Relaxed structures from a DFT study of one In atom on free-standing pristine monolayer 1H-MoS2

They can include metastable forms and reference structures, such as a clean host or a free molecule. Learned potentials proposed many of the starting structures, and made any amorphous part.

A slab (InMo27S54, net moment 1 μB), relaxed in r2SCAN+rVV10:
82
Lattice="14.2758 8.2421 0 -14.2758 8.2421 0 0 0 17" pbc="T T F"
S -1.592 0.918 5.84
S 1.59 0.918 5.84
S -3.18 3.662 5.829
S -0.001 3.658 5.831
S 3.179 3.662 5.829
S -7.935 6.41 5.826
S -4.762 6.407 5.824
S -1.588 6.404 5.827
S 1.586 6.404 5.827
S 4.761 6.407 5.824
S 7.933 6.41 5.826
S -0.001 9.147 5.826
S -9.512 9.157 5.828
S -6.343 9.156 5.825
S -3.174 9.151 5.825
S 3.173 9.151 5.825
S 6.341 9.156 5.824
S 9.51 9.157 5.828
S -7.928 11.905 5.826
S -4.756 11.901 5.827
S -1.585 11.893 5.827
S 1.583 11.894 5.827
S 4.754 11.901 5.827
S 7.926 11.905 5.826
S -3.175 14.649 5.832
S -0.001 14.64 5.843
S 3.174 14.649 5.832
Mo -0.001 1.837 7.388
Mo -4.765 4.58 7.381
Mo -1.589 4.575 7.384
Mo 1.588 4.575 7.384
Mo 4.763 4.58 7.381
Mo -12.679 7.321 7.386
Mo -9.515 7.326 7.384
Mo -6.346 7.324 7.38
Mo -3.175 7.32 7.38
Mo -0.001 7.318 7.38
Mo 3.174 7.32 7.38
Mo 6.345 7.324 7.38
Mo 9.513 7.326 7.384
Mo 12.677 7.321 7.386
Mo -11.084 10.079 7.385
Mo -7.926 10.073 7.382
Mo -4.758 10.069 7.38
Mo -1.588 10.062 7.382
Mo 1.587 10.062 7.381
Mo 4.756 10.069 7.379
Mo 7.924 10.073 7.382
Mo 11.083 10.079 7.385
Mo -6.343 12.821 7.38
Mo -3.169 12.811 7.384
Mo -0.001 12.791 7.386
Mo 3.167 12.811 7.384
Mo 6.341 12.821 7.38
S 1.596 0.92 8.934
S -3.185 3.67 8.937
S -0.001 3.667 8.942
S 3.184 3.67 8.937
S 6.349 3.664 8.935
S -7.931 6.409 8.936
S -4.763 6.409 8.935
S -1.588 6.408 8.935
S 1.587 6.408 8.935
S 4.761 6.409 8.935
S 7.929 6.409 8.936
S -3.176 9.15 8.934
S -0.001 9.145 8.935
S 3.175 9.15 8.934
S -9.502 9.157 8.938
S -6.34 9.155 8.935
S 6.339 9.155 8.934
S 9.5 9.157 8.938
S 12.678 9.162 8.935
S -4.759 11.898 8.934
S -1.59 11.885 8.939
S 1.588 11.885 8.939
S 4.757 11.898 8.934
S 7.925 11.906 8.935
S -3.182 14.645 8.941
S -0.001 14.633 8.929
S 3.18 14.644 8.941
In 0.001 16.454 11.176

A slab (InMo27S54, net moment 1 μB), relaxed in r2SCAN+rVV10:
82
Lattice="14.2758 8.2421 0 -14.2758 8.2421 0 0 0 17" pbc="T T F"
S 1.594 0.921 5.837
S -3.182 3.671 5.832
S -0.003 3.669 5.832
S 3.182 3.668 5.831
S 6.351 3.667 5.836
S -7.932 6.413 5.837
S -4.764 6.413 5.837
S -1.59 6.409 5.836
S 1.587 6.41 5.837
S 4.76 6.414 5.836
S 7.929 6.412 5.836
S 11.099 6.408 5.831
S -9.508 9.163 5.831
S -6.341 9.158 5.836
S -3.173 9.154 5.837
S -0.003 9.151 5.838
S 3.171 9.153 5.838
S 6.34 9.16 5.836
S 9.505 9.163 5.832
S 12.678 9.16 5.834
S -4.759 11.904 5.836
S -1.587 11.893 5.834
S 1.587 11.894 5.834
S 4.754 11.904 5.837
S 7.922 11.908 5.836
S -0.004 14.642 5.835
S 3.176 14.648 5.833
Mo -3.192 1.844 7.384
Mo -0.006 1.841 7.379
Mo 3.194 1.844 7.385
Mo -4.767 4.582 7.391
Mo -1.592 4.579 7.388
Mo 1.592 4.577 7.388
Mo 4.764 4.584 7.39
Mo 7.934 4.582 7.391
Mo -9.516 7.333 7.389
Mo -6.347 7.328 7.392
Mo -3.175 7.324 7.393
Mo -0.003 7.321 7.392
Mo 3.172 7.324 7.392
Mo 6.345 7.329 7.392
Mo 9.515 7.328 7.388
Mo 12.679 7.322 7.381
Mo -7.925 10.077 7.391
Mo -4.757 10.073 7.392
Mo -1.589 10.066 7.392
Mo 1.585 10.066 7.393
Mo 4.755 10.073 7.393
Mo 7.922 10.076 7.391
Mo -3.172 12.819 7.389
Mo 0.001 12.799 7.386
Mo 3.168 12.817 7.39
Mo 6.338 12.822 7.392
Mo 1.591 15.56 7.38
S 1.595 0.922 8.922
S -3.183 3.671 8.942
S -0.002 3.666 8.941
S 3.182 3.669 8.943
S 6.351 3.668 8.945
S -11.102 6.409 8.942
S -7.934 6.414 8.944
S -4.765 6.412 8.947
S -1.59 6.405 8.945
S 1.587 6.407 8.944
S 4.76 6.414 8.946
S 7.932 6.412 8.944
S 11.1 6.41 8.942
S -0.003 9.15 8.946
S -9.507 9.164 8.943
S -6.342 9.158 8.946
S -3.174 9.154 8.947
S 3.172 9.152 8.947
S 6.341 9.16 8.947
S 9.505 9.163 8.94
S 12.678 9.161 8.927
S -4.758 11.906 8.944
S -1.589 11.893 8.942
S 1.588 11.893 8.945
S 4.753 11.906 8.946
S 7.923 11.907 8.945
S -0.004 14.643 8.928
In 0.023 0.017 11.169

A slab (InMo27S54, net moment 1 μB), relaxed in r2SCAN+rVV10:
82
Lattice="14.2758 8.2421 0 -14.2758 8.2421 0 0 0 17" pbc="T T F"
S -6.328 9.148 5.847
S -3.154 9.145 5.847
S 3.191 9.145 5.847
S 6.364 9.148 5.847
S -4.739 11.895 5.847
S 4.775 11.895 5.847
S -6.331 3.654 5.851
S -3.161 3.656 5.856
S 0.018 3.654 5.877
S 3.197 3.655 5.856
S -7.917 6.402 5.85
S -4.745 6.402 5.851
S -1.573 6.397 5.854
S 1.61 6.397 5.854
S 4.781 6.402 5.851
S 7.953 6.402 5.85
S -12.669 9.146 5.876
S 0.018 9.142 5.85
S 12.706 9.145 5.877
S -9.499 9.153 5.854
S 9.535 9.153 5.855
S -7.908 11.897 5.851
S -1.568 11.889 5.851
S 1.605 11.889 5.851
S -3.149 14.638 5.855
S 0.018 14.634 5.856
S 3.186 14.638 5.854
Mo -3.171 1.836 7.415
Mo 0.018 1.82 7.423
Mo -4.749 4.572 7.41
Mo -1.59 4.575 7.415
Mo 1.626 4.575 7.415
Mo 4.785 4.572 7.41
Mo -9.501 7.317 7.407
Mo -6.33 7.318 7.403
Mo -3.158 7.319 7.405
Mo 0.018 7.312 7.407
Mo 3.194 7.319 7.405
Mo 6.366 7.318 7.404
Mo 9.538 7.316 7.407
Mo -11.068 10.078 7.415
Mo -7.907 10.064 7.405
Mo -4.74 10.063 7.402
Mo -1.569 10.058 7.404
Mo 1.606 10.058 7.403
Mo 4.777 10.063 7.402
Mo 7.944 10.064 7.405
Mo -6.322 12.811 7.404
Mo -3.156 12.805 7.405
Mo 0.018 12.8 7.41
Mo 3.192 12.805 7.405
Mo 6.358 12.811 7.403
Mo -1.563 15.535 7.415
Mo 1.6 15.535 7.415
S -3.173 3.663 8.973
S 0.018 3.683 8.964
S 3.209 3.663 8.972
S -7.914 6.4 8.958
S -4.748 6.408 8.96
S -1.577 6.41 8.962
S 1.613 6.409 8.962
S 4.784 6.408 8.96
S 7.95 6.4 8.958
S -12.644 9.131 8.964
S -9.486 9.149 8.962
S -6.324 9.148 8.958
S -3.156 9.148 8.958
S 0.018 9.146 8.958
S 3.192 9.148 8.958
S 6.361 9.147 8.958
S 9.522 9.149 8.963
S 12.681 9.131 8.964
S -7.902 11.896 8.96
S -4.741 11.892 8.959
S -1.572 11.884 8.96
S 1.608 11.883 8.96
S 4.777 11.892 8.958
S 7.938 11.896 8.96
S -3.159 14.629 8.963
S 0.018 14.62 8.972
S 3.195 14.629 8.962
In 0.017 1.82 11.153

A slab (InMo27S54, net moment 1 μB), relaxed in r2SCAN+rVV10:
82
Lattice="14.2758 8.2421 0 -14.2758 8.2421 0 0 0 17" pbc="T T F"
S -0.449 14.265 5.841
S 1.684 1.451 5.92
S 12.58 9.204 6.177
S -3.215 3.699 6.326
S -0.041 3.809 6.266
S 3.24 3.793 6.346
S -7.855 6.378 6.297
S 10.947 6.376 6.275
S -9.445 9.204 6.302
S 9.442 9.156 6.34
S -1.72 11.753 6.299
S 1.603 11.827 6.295
S 6.35 3.689 6.4
S -4.752 6.404 6.372
S -1.61 6.441 6.367
S 1.592 6.448 6.377
S 4.767 6.445 6.41
S 7.878 6.411 6.396
S -3.217 9.12 6.384
S -0.022 9.122 6.367
S 3.184 9.141 6.391
S -6.34 9.157 6.389
S 6.322 9.158 6.402
S -4.819 11.883 6.375
S 4.758 11.886 6.36
S 7.903 11.904 6.383
S -11.061 6.402 6.482
In 1.075 15.818 6.708
Mo -0.067 1.906 7.687
Mo 12.62 7.32 7.676
Mo -0.075 12.69 7.738
Mo 3.232 1.91 7.817
Mo -9.382 7.373 7.84
Mo 11.073 10.075 7.835
Mo -7.955 4.6 7.927
Mo -4.772 4.577 7.922
Mo -1.611 4.598 7.888
Mo 1.582 4.599 7.891
Mo -6.328 7.311 7.924
Mo -3.189 7.311 7.948
Mo -0.015 7.318 7.937
Mo 9.487 7.327 7.909
Mo -1.624 10.024 7.926
Mo 1.57 10.044 7.913
Mo -7.926 10.084 7.934
Mo -4.772 10.065 7.949
Mo 7.91 10.079 7.938
Mo -3.207 12.803 7.877
Mo 3.154 12.751 7.903
Mo 4.773 4.62 7.961
Mo 7.919 4.587 7.96
Mo 3.17 7.334 7.961
Mo 6.335 7.344 7.976
Mo 4.747 10.081 7.954
S 0.206 14.637 9.073
S 1.57 0.947 9.236
Mo -11.6 7.089 9.17
S 12.725 9.116 9.276
S -3.173 3.627 9.44
S -0.022 3.606 9.381
S -1.592 11.908 9.413
S 1.525 11.92 9.41
S -3.099 14.679 9.378
S -6.364 3.675 9.484
S 3.161 3.659 9.452
S -7.949 6.427 9.475
S -4.768 6.387 9.5
S -1.595 6.383 9.49
S 1.568 6.39 9.491
S 4.751 6.429 9.536
S 7.946 6.425 9.514
S -9.56 9.14 9.467
S -6.353 9.145 9.496
S -3.19 9.141 9.51
S -0.015 9.147 9.489
S 3.149 9.17 9.506
S 6.338 9.186 9.522
S 9.539 9.167 9.454
S -7.933 11.902 9.517
S -4.748 11.916 9.491
S 4.714 11.956 9.496
S -11.168 6.527 11.159
